Relaxed structures: NaTa0.5Sb0.5O3/PbTiO3 on GdScO3(001)

Each layer is strained to the substrate's lattice, and an alloy is one ordered cell. In a superlattice, the layers' middles were held while the interfaces relaxed.

A superlattice of the two layers (Na11O72Pb13Sb5Ta6Ti13), relaxed in r2SCAN:
120
Lattice="5.601 0 0 0 5.601 0 -0.0071 0 46.527" pbc="T T T"
Ti 2.774 2.674 0.07
Ta 5.585 5.519 0.056
O 4.221 1.473 0.16
O 4.175 4.266 0.188
Na 5.573 2.681 1.923
O 2.468 2.833 1.92
Na 2.801 5.45 1.93
O 0.377 0.082 1.951
O 4.073 1.275 3.572
O 4.319 4.081 3.559
Ta 2.798 2.789 3.836
Sb 5.59 5.596 3.86
O 1.277 1.516 4.126
O 1.511 4.313 4.107
Na 2.758 0.075 5.762
O 3.209 2.764 5.77
Na 0.033 2.882 5.766
O 5.181 5.552 5.761
O 1.312 1.483 7.39
O 1.482 4.286 7.392
Ta 5.598 0 7.675
Sb 2.798 2.8 7.675
O 4.114 1.315 7.959
O 4.284 4.118 7.961
O 0.407 0.036 9.6
Na 5.557 2.729 9.595
O 2.387 2.836 9.589
Na 2.838 5.53 9.594
O 4.111 1.318 11.228
O 4.281 4.115 11.23
Sb 5.597 0 11.513
Ta 2.797 2.8 11.513
O 1.312 1.486 11.796
O 1.482 4.283 11.798
Na 2.755 0.071 13.432
O 3.206 2.765 13.437
Na 0.037 2.872 13.432
O 5.186 5.565 13.427
O 1.297 1.495 15.062
O 1.492 4.302 15.073
Ta 5.593 0.005 15.343
Sb 2.797 2.802 15.344
O 4.098 1.303 15.622
O 4.297 4.107 15.627
O 2.404 2.838 17.248
Na 2.822 5.507 17.241
O 0.379 0.057 17.268
Na 5.57 2.74 17.261
O 4.11 1.328 18.939
O 4.263 4.143 18.928
Ta 2.79 2.779 19.183
Sb 5.595 5.599 19.179
O 1.299 1.506 19.417
O 1.475 4.294 19.392
O 5.357 0.023 21.115
O 3.059 2.873 21.114
Na 5.594 2.675 21.294
Pb 2.783 5.473 21.291
O 1.381 4.251 22.949
O 1.409 1.454 22.954
Ti 2.81 2.649 23.074
Ti 5.588 5.465 23.069
O 4.209 1.465 23.185
O 4.16 4.291 23.19
O 0.124 0.094 25.017
Pb 0.014 2.554 24.997
O 2.666 2.902 25.025
Pb 2.797 5.355 25.047
O 4.212 1.472 26.895
O 4.182 4.275 26.897
Ti 2.8 2.659 26.979
Ti 5.595 5.463 26.98
O 1.385 1.471 27.07
O 1.408 4.273 27.073
O 5.471 0.074 28.931
Pb 0.002 2.626 28.933
O 2.919 2.874 28.931
Pb 2.79 5.425 28.942
O 1.391 1.402 30.785
O 1.395 4.203 30.785
Ti 5.594 0 30.884
Ti 2.793 2.8 30.884
O 4.192 1.398 30.983
O 4.195 4.199 30.983
O 0.126 0 32.839
Pb 2.803 0 32.839
O 2.66 2.801 32.839
Pb 5.584 2.8 32.839
O 4.192 1.398 34.696
O 4.195 4.199 34.696
Ti 5.594 0 34.795
Ti 2.793 2.8 34.795
O 1.391 1.402 34.893
O 1.395 4.203 34.893
Pb 2.783 0 36.75
O 5.461 0 36.75
Pb 0.003 2.801 36.75
O 2.927 2.8 36.75
O 1.376 1.477 38.608
O 1.406 4.28 38.607
Ti 2.8 2.686 38.707
Ti 5.587 5.49 38.688
O 4.198 1.46 38.785
O 4.191 4.262 38.784
O 0.115 0.105 40.66
Pb 0.008 2.57 40.653
O 2.67 2.911 40.658
Pb 2.778 5.356 40.652
O 4.218 1.482 42.52
O 4.18 4.285 42.513
Ti 2.8 2.66 42.643
Ti 5.578 5.474 42.589
O 1.379 1.481 42.71
O 1.398 4.286 42.71
O 5.428 0.096 44.575
Pb 5.58 2.61 44.55
O 2.965 2.911 44.561
Pb 2.765 5.363 44.555
O 1.401 1.442 46.338
O 1.389 4.234 46.348
